Relaxed crystal structures

Rb4Mn3F11 (P4mm), relaxed in r2SCAN+U:
{"group": "P4mm", "cell": {"a": 5.957, "c": 8.559}, "sites": [["Rb", "2c", 0.5, 0, 0.265], ["Rb", "2c", 0.5, 0, 0.7334], ["Mn", "1a", 0, 0, -0.0081], ["Mn", "1b", 0.5, 0.5, 0.017], ["Mn", "1a", 0, 0, 0.4988], ["F", "4d", 0.2552, 0.2552, 0.9759], ["F", "1a", 0, 0, 0.2373], ["F", "1a", 0, 0, 0.7478], ["F", "1b", 0.5, 0.5, 0.2443], ["F", "4d", 0.2192, 0.2192, 0.5006]]}

Rb3Mn4F12 (P4/mmm), relaxed in r2SCAN+U:
{"group": "P4/mmm", "cell": {"a": 5.864, "c": 8.324}, "sites": [["Rb", "1a", 0, 0, 0], ["Rb", "1b", 0, 0, 0.5], ["Rb", "1c", 0.5, 0.5, 0], ["Mn", "4i", 0, 0.5, 0.2551], ["F", "2e", 0, 0.5, 0.5], ["F", "2f", 0, 0.5, 0], ["F", "8r", 0.2451, 0.2451, 0.2444]]}

RbMnF4 (R-3), relaxed in r2SCAN+U:
{"group": "R-3", "cell": {"a": 11.788, "c": 7.283}, "sites": [["Rb", "9d", 0.5, 0, 0.5], ["Mn", "9e", 0.5, 0, 0], ["F", "18f", 0.0132, 0.2592, 0.4822], ["F", "18f", 0.0949, 0.1948, 0.1807]]}
